Relaxed structures: P-3m1 CaMg2Sb2(10-11) on C2/m Ca3V2O8(100)

2 cells of CaMg2Sb2(10-11) on 2 of Ca3V2O8(100), with [2-1-1-3] along [011]; the film is strained by +1.2% and −4.1% in the plane and +1.1% along its normal. The learned potential PET-MAD placed the film on the substrate, for up to three pairs of terminations. DFT then relaxed up to 6 Å on each side of the interface, with the rest of the substrate held and the rest of the film rigid, and the same atoms of each slab alone.

The interface (44 Ca, 28 Mg, 80 O, 28 Sb and 20 V atoms), relaxed in r2SCAN+rVV10:
200
Lattice="5.4834 7.0354 0 -5.4834 7.0354 0 0 0 60.48" pbc="T T F"
O 2.097 4.153 7.284
O 2.097 11.188 7.284
Ca 0.078 4.885 8.006
O -3.473 8.56 8.031
O 2.01 8.56 8.031
Ca 0.078 11.92 8.006
V -2.911 10.073 8.455
V 2.572 10.073 8.455
O -1.176 3.152 8.832
O -1.176 10.187 8.832
O -1.317 6.466 9.073
O 4.167 6.466 9.073
Ca 0.233 1.307 9.536
O -4.215 6.131 9.497
O 1.269 6.131 9.497
Ca 0.233 8.342 9.536
O 1.573 3.381 9.852
O 1.573 10.416 9.852
V -2.652 6.451 10.147
V 2.831 6.451 10.147
O -2.788 7.898 11.019
O 2.695 7.898 11.019
Ca 0.07 4.714 11.185
Ca 0.07 11.75 11.185
O -2.349 5.219 11.303
O 3.135 5.219 11.303
O -0.178 2.42 11.611
O -0.178 9.456 11.611
Ca -2.669 9.962 11.95
Ca 2.814 9.962 11.95
O 0.067 6.73 12.121
O 0.067 13.765 12.121
V 0 1.21 12.822
V 0 8.246 12.822
O -1.403 4.289 13.492
O 1.403 4.289 13.492
O -1.403 11.324 13.492
O 1.403 11.324 13.492
Ca -2.742 6.346 13.643
Ca 2.742 6.346 13.643
O -4.081 8.403 13.794
O -1.403 8.403 13.794
O 1.403 8.403 13.794
O 4.081 8.403 13.794
V 0 4.446 14.464
V 0 11.482 14.464
O 0 5.962 15.208
O 0 12.998 15.208
Ca -2.742 9.676 15.306
Ca 2.742 9.676 15.306
O 0 3.215 15.659
O 0 10.251 15.659
O -2.742 7.361 15.887
O 2.742 7.361 15.887
Ca 0 0.901 16.241
Ca 0 7.936 16.241
O -2.742 4.614 16.338
O 2.742 4.614 16.338
V -2.742 6.13 17.082
V 2.742 6.13 17.082
O -1.339 2.173 17.752
O 1.339 2.173 17.752
O -1.339 9.209 17.752
O 1.339 9.209 17.752
Ca 0 4.231 17.903
Ca 0 11.266 17.903
O -4.144 6.288 18.054
O -1.339 6.288 18.054
O 1.339 6.288 18.054
O 4.144 6.288 18.054
V -2.742 9.366 18.724
V 2.742 9.366 18.724
O -2.742 3.847 19.468
O 2.742 3.847 19.468
Ca 0 0.525 19.565
Ca 0 7.56 19.565
O -2.742 8.135 19.919
O 2.742 8.135 19.919
O 0 5.246 20.147
O 0 12.281 20.147
Ca -2.742 5.821 20.5
Ca 2.742 5.821 20.5
O 0 2.499 20.598
O 0 9.535 20.598
V 0 4.015 21.342
V 0 11.05 21.342
O -4.081 7.093 22.012
O -1.403 7.093 22.012
O 1.403 7.093 22.012
O 4.081 7.093 22.012
Ca -2.742 9.151 22.163
Ca 2.742 9.151 22.163
O -1.403 4.173 22.314
O 1.403 4.173 22.314
O -1.403 11.208 22.314
O 1.403 11.208 22.314
V 0 0.262 22.963
V -0.008 7.348 22.97
O 0.023 1.831 23.515
O -0.035 8.916 23.564
Ca -2.808 5.614 23.748
Ca 2.699 5.812 23.717
O -0.033 13.164 24.241
O 0.097 6.175 24.253
O 2.8 8.134 24.372
O -2.829 10.436 24.515
Ca 0.147 3.781 24.55
O -2.516 7.695 24.57
Ca -0.386 10.806 24.864
O -2.312 3.771 25.029
V -2.892 9.048 25.547
V 2.627 9.28 25.623
O 3.069 5.817 25.988
O 1.032 1.909 26.152
O 1.017 9.338 26.207
Ca -0.381 7.247 26.299
Ca 4.998 7.171 26.382
O 0.564 4.651 26.61
O -1.547 9.252 26.616
O 0.573 12.074 26.7
O 3.676 8.946 26.92
O -2.237 6.018 27.011
V 2.02 5.343 27.253
V -3.737 5.735 27.79
Ca -1.23 3.924 27.863
O 1.312 6.756 27.957
Ca -0.062 10.321 28.215
O 2.961 4.341 28.257
O -4.671 7.039 28.376
O -3.4 4.365 28.797
Mg 0.62 6.83 29.819
Mg -2.731 10.418 29.99
Sb -2.03 7.709 30.389
Ca 0.178 0.776 30.55
Sb 0.23 4.142 30.647
Ca -2.906 4.521 31.082
Sb 2.498 8.418 31.106
Sb -0.537 11.819 31.187
Mg -0.09 9.176 31.996
Mg 2.491 5.779 32.062
Mg -2.528 7.454 33.282
Mg 0.058 3.82 33.428
Sb 0.35 1.144 34.108
Sb -2.47 4.757 34.195
Ca 2.637 8.589 34.442
Ca -0.176 12.079 34.456
Sb 2.125 5.412 34.798
Sb -0.558 8.936 34.792
Mg -0.417 6.247 35.552
Mg -3.159 9.765 35.552
Mg -0.035 0.922 36.961
Mg -2.776 4.44 36.961
Sb 2.885 8.788 37.746
Sb 0.143 12.305 37.746
Ca 2.442 5.64 38.05
Ca -0.3 9.158 38.05
Sb -0.744 6.006 38.358
Sb -3.486 9.523 38.358
Mg -0.569 3.316 39.144
Mg -3.311 6.834 39.144
Mg 2.555 8.544 40.553
Mg -0.187 12.062 40.553
Sb 2.733 5.856 41.338
Sb -0.009 9.374 41.338
Ca -0.452 6.227 41.642
Ca -3.194 9.745 41.642
Sb -0.896 3.075 41.95
Sb -3.638 6.592 41.95
Mg 4.762 7.42 42.736
Mg 2.021 10.938 42.736
Mg 2.403 5.613 44.145
Mg -0.339 9.131 44.145
Sb -0.161 6.443 44.93
Sb -2.902 9.961 44.93
Ca -0.604 3.296 45.234
Ca -3.346 6.813 45.234
Sb 4.435 7.179 45.542
Sb 1.694 10.697 45.542
Mg 1.869 8.007 46.328
Mg -0.873 11.524 46.328
Mg -0.49 6.2 47.737
Mg -3.232 9.717 47.737
Sb -0.312 3.512 48.522
Sb -3.054 7.03 48.522
Ca 4.743 7.407 48.862
Ca 2.002 10.925 48.862
Sb 1.533 7.75 49.125
Sb -1.209 11.267 49.125
Mg 1.686 5.047 49.941
Mg -1.055 8.565 49.941
Mg -0.711 3.206 51.302
Mg -3.453 6.723 51.302
Sb 5.004 7.6 52.222
Sb 2.262 11.118 52.222
Ca 1.853 7.993 52.289
Ca -0.889 11.51 52.289
Sb 1.405 4.837 52.777
Sb -1.337 8.354 52.777
Mg 1.57 2.142 53.216
Mg -1.172 5.66 53.216

The strained slab of P-3m1 CaMg2Sb2(10-11) alone (14 Ca, 28 Mg and 28 Sb atoms), relaxed in r2SCAN+rVV10:
70
Lattice="5.4834 7.0354 0 -5.4834 7.0354 0 0 0 38.4" pbc="T T F"
Mg 0.236 6.781 7.632
Mg -2.506 10.299 7.632
Sb 0.395 4.083 8.054
Sb -2.347 7.601 8.054
Ca -0.046 0.934 8.569
Ca -2.787 4.451 8.569
Sb 2.291 8.36 8.617
Sb -0.45 11.878 8.617
Mg 2.525 5.722 9.55
Mg -0.217 9.239 9.55
Mg 0.117 3.881 10.895
Mg -2.624 7.398 10.895
Sb 0.275 1.183 11.711
Sb -2.467 4.7 11.711
Ca 2.552 8.563 11.981
Ca -0.19 12.081 11.981
Sb 2.118 5.415 12.334
Sb -0.624 8.933 12.335
Mg -0.453 6.245 13.095
Mg -3.195 9.763 13.095
Mg -0.07 0.921 14.504
Mg -2.812 4.438 14.504
Sb 2.849 8.786 15.289
Sb 0.108 12.304 15.289
Ca 2.406 5.639 15.593
Ca -0.336 9.156 15.593
Sb -0.78 6.004 15.901
Sb -3.522 9.522 15.901
Mg -0.605 3.314 16.687
Mg -3.346 6.832 16.687
Mg 2.52 8.543 18.096
Mg -0.222 12.06 18.096
Sb 2.697 5.855 18.881
Sb -0.044 9.372 18.881
Ca -0.488 6.225 19.185
Ca -3.229 9.743 19.185
Sb -0.932 3.073 19.493
Sb -3.674 6.591 19.493
Mg 4.727 7.418 20.279
Mg 1.985 10.936 20.279
Mg 2.368 5.611 21.688
Mg -0.374 9.129 21.688
Sb -0.196 6.441 22.473
Sb -2.938 9.959 22.473
Ca -0.639 3.294 22.777
Ca -3.381 6.812 22.777
Sb 4.4 7.177 23.085
Sb 1.658 10.695 23.085
Mg 1.833 8.005 23.871
Mg -0.909 11.523 23.871
Mg -0.526 6.198 25.28
Mg -3.268 9.716 25.28
Sb -0.348 3.51 26.065
Sb -3.09 7.028 26.065
Ca 4.708 7.405 26.405
Ca 1.966 10.923 26.405
Sb 1.497 7.748 26.668
Sb -1.244 11.265 26.668
Mg 1.651 5.045 27.484
Mg -1.091 8.563 27.484
Mg -0.746 3.204 28.845
Mg -3.488 6.722 28.845
Sb 4.968 7.599 29.765
Ca 1.817 7.991 29.831
Sb 2.227 11.116 29.765
Ca -0.924 11.509 29.831
Sb 1.369 4.835 30.32
Sb -1.373 8.353 30.32
Mg 1.535 2.14 30.759
Mg -1.207 5.658 30.759
